Relaxed surfaces of YAl7Ga8As16 (I-42m)

Miller indices refer to the conventional cell with roughly a = 11.4 Å, c = 11.4 Å. A slab's termination, or an adsorbate's site, needn't be the most stable one. Unless it was free, the lattice is the bulk crystal's, which may come from another functional.

A (110) slab (14 Al, 32 As, 16 Ga and 2 Y atoms), relaxed in r2SCAN with the first 32 atoms held:
64
Lattice="9.9177 0 0 -3.3131 9.3479 0 0 0 29.5096" pbc="T T F"
As 5.697 8.063 11.531
Ga 3.365 1.183 11.712
As 5.823 1.178 11.724
Ga -0.009 3.567 11.712
Ga 6.599 5.791 11.694
As -0.835 5.882 11.724
Ga 3.254 8.154 11.694
As 2.475 3.503 11.769
Y 0 0 13.76
Al 6.574 2.384 13.76
As 9.005 2.571 13.76
Al 3.302 4.674 13.76
As 5.755 4.697 13.76
Al 0.051 6.993 13.76
As 2.504 6.993 13.76
As -0.585 9.347 13.76
As 2.475 3.503 15.75
Ga 3.365 1.183 15.807
As 5.823 1.178 15.795
Ga -0.009 3.567 15.807
Ga 6.599 5.791 15.825
As -0.835 5.882 15.795
Ga 3.254 8.154 15.825
As 5.697 8.063 15.988
Al 6.61 2.337 17.81
As 9.063 2.318 17.784
As 5.773 4.643 17.836
Al 3.292 4.66 17.753
Al -0.005 7.011 17.81
As 2.448 6.992 17.836
As -0.843 9.317 17.784
Al 6.594 9.334 17.866
As 5.829 8.251 7.442
As 5.854 1.243 7.526
As 2.556 3.618 7.544
As -0.784 5.933 7.526
Ga 3.531 1.491 8.205
Ga 0.226 3.826 8.205
Ga 6.804 6.143 8.184
Ga 3.517 8.465 8.184
Al 6.609 2.279 9.637
Al -0.06 6.99 9.637
Al 6.564 9.291 9.568
As 9.075 2.286 9.741
Al 3.268 4.626 9.688
As 5.745 4.584 9.721
As 2.402 6.946 9.721
As -0.877 9.317 9.741
As 2.447 3.463 19.69
As 5.793 1.135 19.818
Ga 3.289 1.151 19.805
Ga -0.013 3.485 19.805
As -0.866 5.839 19.818
Ga 6.565 5.788 19.915
Ga 3.263 8.121 19.915
As 5.749 8.136 19.888
Al 0.244 0.345 21.36
Al 6.9 2.661 21.376
Al 0.204 7.392 21.376
As 2.565 0.192 21.986
As -0.676 2.482 21.986
As 5.921 4.73 22.039
As 2.48 7.161 22.039
Y 3.181 4.502 22.103

A (101) slab (14 Al, 32 As, 16 Ga and 2 Y atoms), relaxed in r2SCAN with the first 32 atoms held:
64
Lattice="9.9177 0 0 -3.3023 9.3518 0 0 0 29.5119" pbc="T T F"
Ga 6.599 9.348 11.637
Al 6.605 2.344 11.702
As 9.057 2.332 11.721
As 5.777 4.653 11.682
Al -0.005 7.02 11.702
As 2.448 7.006 11.672
As -0.835 9.329 11.731
Ga 3.294 4.671 11.766
As 5.697 8.071 13.523
Al 3.353 1.185 13.71
As 5.806 1.184 13.711
Ga -0.016 3.574 13.701
Al 6.594 5.81 13.685
As -0.843 5.889 13.712
Ga 3.254 8.167 13.684
As 2.468 3.503 13.765
As 2.717 0.008 15.749
Y 9.907 0.008 15.75
Ga 6.556 2.393 15.748
Al 3.297 4.684 15.75
As 5.75 4.715 15.747
As 8.999 2.58 15.751
Ga 0.052 6.994 15.751
As 2.51 7.008 15.753
As 2.46 3.508 17.734
Ga 3.354 1.19 17.798
As 5.812 1.182 17.788
Al -0.021 3.572 17.79
Ga 6.596 5.803 17.816
As -0.838 5.885 17.789
Al 3.261 8.168 17.815
As 5.692 8.075 17.977
Y 3.199 4.517 7.421
As 2.561 0.196 7.53
As -0.688 2.474 7.541
As 5.947 4.748 7.463
As 2.472 7.169 7.475
Ga 6.881 2.655 8.142
Ga 0.189 7.388 8.139
Al 0.243 0.345 8.177
Ga 6.567 5.794 9.601
Al 3.261 8.12 9.585
As 5.742 8.135 9.623
As 5.785 1.127 9.709
Ga 3.285 1.16 9.708
Al -0.011 3.485 9.698
As -0.867 5.835 9.708
As 2.443 3.47 9.823
As 9.065 2.31 19.767
Ga 3.257 4.64 19.815
As 5.739 4.605 19.801
As 2.4 6.971 19.787
As -0.87 9.338 19.785
Al 6.593 2.292 19.873
Al -0.067 7.002 19.874
Ga 6.568 9.315 19.944
Al 3.521 1.514 21.313
Ga 0.219 3.835 21.325
Al 6.797 6.168 21.328
Ga 3.517 8.477 21.339
As 5.846 1.256 21.977
As 2.552 3.647 21.975
As -0.792 5.947 21.978
As 5.831 8.281 22.076

A (211) slab (21 Al, 48 As, 24 Ga and 3 Y atoms), relaxed in r2SCAN with the first 48 atoms held:
96
Lattice="9.9177 0 0 -0.0108 16.1933 0 0 0 30.4269" pbc="T T F"
Ga 0.063 0.005 12.251
As 2.521 0.006 12.265
Al 0 4.052 12.279
As 2.453 4.071 12.267
Ga 9.87 8.098 12.326
Al -0.005 12.148 12.279
As 2.448 12.119 12.265
As 2.395 8.101 12.513
As 5.703 2.231 13.331
As 5.697 13.97 13.329
Al 3.272 2.069 13.424
As 5.781 6.116 13.437
As 5.773 10.085 13.44
Ga 3.254 14.131 13.425
Ga 3.297 6.052 13.508
Al 3.292 10.141 13.504
Y 6.615 0.004 14.616
As 9.343 0.003 14.617
As 9.09 4.033 14.588
Ga 6.607 4.117 14.605
Al 6.61 8.101 14.616
As 9.063 8.098 14.648
Ga 6.599 12.085 14.607
As 9.083 12.179 14.588
Al 9.908 6.037 15.744
Ga 9.909 10.168 15.735
As 2.521 2.043 15.79
Ga 0.063 2.053 15.798
As 2.471 6.064 15.823
As 2.475 10.141 15.817
Al 0.051 14.158 15.795
As 2.504 14.159 15.794
As 5.761 4.025 16.941
Ga 3.365 8.104 16.927
As 5.823 8.105 16.94
As 5.755 12.17 16.943
Ga 3.265 0.004 17.002
Al 3.308 4.054 16.954
Al 3.302 12.15 16.954
As 5.708 0.007 17.189
As 9.01 5.876 18.005
As 9.005 10.329 18.006
As 9.086 1.991 18.116
Ga 6.567 6.037 18.101
Al 6.574 10.168 18.1
As 9.083 14.215 18.113
Al 6.605 2.046 18.18
Ga 6.599 14.151 18.184
As 9.362 16.142 7.386
As 2.671 2.022 8.507
As 2.691 14.088 8.564
Ga 7.385 16.153 8.553
Al 0.445 1.386 9.173
Ga 0.47 14.729 9.212
As 5.835 4.274 9.72
As 5.946 12.065 9.671
Al 3.174 16.158 9.821
As 5.938 8.173 9.996
As 5.734 0.028 10.167
Ga 3.593 3.441 10.165
Ga 3.676 12.611 10.205
Y 3.939 6.616 10.602
Ga 6.565 2.286 11.045
As 9.326 6.054 11.018
As 9.264 10.137 11.034
As 9.074 2.041 11.129
Al 6.93 6.204 11.106
Ga 6.823 10.181 11.123
Al 6.582 13.966 11.052
As 9.068 14.178 11.172
Al 9.879 0.002 19.245
As 2.406 16.191 19.231
As 2.485 4.02 19.34
Ga 9.898 4.008 19.306
Ga -0.003 12.203 19.313
As 2.488 12.182 19.344
As 2.415 8.072 19.366
Y 9.406 8.125 19.618
Ga 3.804 10.105 19.733
Al 3.672 6.073 19.943
Ga 3.152 1.933 20.511
As 5.665 2.073 20.53
As 6.135 9.91 20.548
As 5.656 14.071 20.541
Al 3.155 14.264 20.519
As 6.012 6.217 20.552
Al 6.996 12.098 21.032
Al 6.947 4.054 21.066
Ga 6.624 16.166 21.082
As 8.926 16.168 21.591
As 9.263 4.211 21.728
As 9.293 11.964 21.729
Al 0.218 1.991 22.105
Ga 0.291 14.165 22.078
As 2.431 1.302 22.813
As 2.439 14.966 22.822

A (321) slab (28 Al, 64 As, 32 Ga and 4 Y atoms), relaxed in r2SCAN with the first 64 atoms held:
128
Lattice="9.9177 0 0 -3.3239 24.7337 0 0 0 29.7652" pbc="T T F"
Al 6.666 4.843 12.202
As 9.12 4.844 12.201
As 5.777 11.03 12.164
Ga 3.294 11.11 12.197
As 2.46 17.19 12.181
As -0.803 23.417 12.183
Ga 6.656 23.418 12.169
Al -0.021 17.233 12.254
As 2.384 21.026 12.807
Ga -0.059 21.166 12.931
Al 0 2.653 12.961
As 2.453 2.674 12.954
As -0.792 8.849 12.968
Ga 6.667 8.858 12.978
Al 3.297 15.019 12.961
As 5.75 15.01 12.992
As 5.703 0.665 13.65
Al 3.272 0.489 13.711
Al 6.594 12.779 13.678
Ga 3.286 18.933 13.705
As 5.77 19.029 13.704
Ga -0.048 6.618 13.773
As -0.843 12.791 13.761
As 2.395 6.585 13.957
Ga 3.297 4.385 14.547
As 5.781 4.461 14.489
Al -0.005 10.603 14.492
As 2.448 10.577 14.473
As -0.838 16.796 14.525
Ga 6.596 16.837 14.45
Y 3.291 22.97 14.492
As 6.019 22.969 14.492
As 9.09 2.198 15.225
As 5.773 8.358 15.243
Ga 0.052 14.585 15.231
As 2.51 14.584 15.244
Ga 6.607 2.277 15.258
Al 3.292 8.4 15.315
As -0.809 20.746 15.263
Al 6.656 20.745 15.263
As 5.697 12.194 15.868
Ga 0.063 0.025 16.039
As 2.521 0.016 16.029
Al 6.61 6.187 16.022
Ga 3.254 12.334 15.993
Al -0.011 18.554 16.022
As 2.442 18.575 16.015
As 9.063 6.178 16.053
Al -0.01 3.947 16.739
As 5.692 16.567 16.711
As 2.471 3.958 16.822
Ga 6.599 10.101 16.766
As -0.835 10.196 16.765
Al 3.261 16.39 16.772
Ga -0.059 22.519 16.834
As 2.384 22.486 17.018
As 5.761 1.745 17.535
Ga -0.009 8.005 17.512
As 5.77 20.362 17.55
Al 3.308 1.771 17.553
As 2.475 7.963 17.587
As -0.585 14.137 17.553
Y 6.605 14.138 17.553
Ga 3.286 20.286 17.608
As 6.035 24.366 7.403
As -0.69 22.16 8.126
As 2.733 15.923 8.27
Ga 4.05 24.184 8.553
As 2.672 1.444 8.932
As 2.489 19.794 8.877
Ga -2.926 22.582 8.885
As 5.967 13.811 8.977
Y 0.743 17.362 9.243
Al 0.431 0.736 9.414
Al 3.679 14.154 9.55
Ga 0.234 20.478 9.525
As -0.725 11.646 9.727
As 6 17.732 9.671
Al -0.148 23.925 9.804
Ga 3.627 17.632 9.873
As 2.393 23.815 10.123
Al 6.884 12.019 10.267
As 5.903 3.255 10.397
As 2.547 9.498 10.497
Al 3.231 21.462 10.573
As -0.849 15.537 10.659
Ga 6.579 15.553 10.674
As 5.735 21.607 10.705
Ga 3.644 2.566 10.826
Al 0.261 9.867 11.016
Y 3.249 6.97 11.318
Ga 6.582 1.149 11.43
As 5.93 7.086 11.444
Ga -0.047 13.32 11.411
Al 6.526 19.341 11.372
As -0.902 19.405 11.41
As 9.073 0.883 11.462
As 2.451 13.293 11.468
Ga 3.559 5.833 17.835
Al 0.477 11.95 17.781
As -0.849 18.17 18.308
As 5.718 24.243 18.286
As 5.889 5.781 18.428
As 2.749 12.066 18.445
Ga 6.558 18.157 18.367
Ga 6.997 3.561 18.542
Al 3.678 9.845 18.506
Al 3.238 24.302 18.478
Ga 0.423 16.138 18.577
As 2.698 15.767 19.118
As -0.916 22.014 19.078
Ga 0.264 1.43 19.216
As 9.292 3.698 19.163
As 5.969 9.978 19.176
Al 6.535 22.095 19.176
Al 7.106 7.839 19.254
As -0.582 7.538 19.821
As 2.582 1.457 19.901
As 2.382 19.864 19.907
Al 3.621 17.812 20.011
Al -0.117 19.848 20.026
Ga 0.195 23.96 20.011
As 5.902 17.443 20.619
Ga 3.508 21.834 20.793
As 2.486 24.037 20.813
Ga 6.813 19.576 21.44
As 5.799 21.8 21.494
As -0.89 19.463 22.231
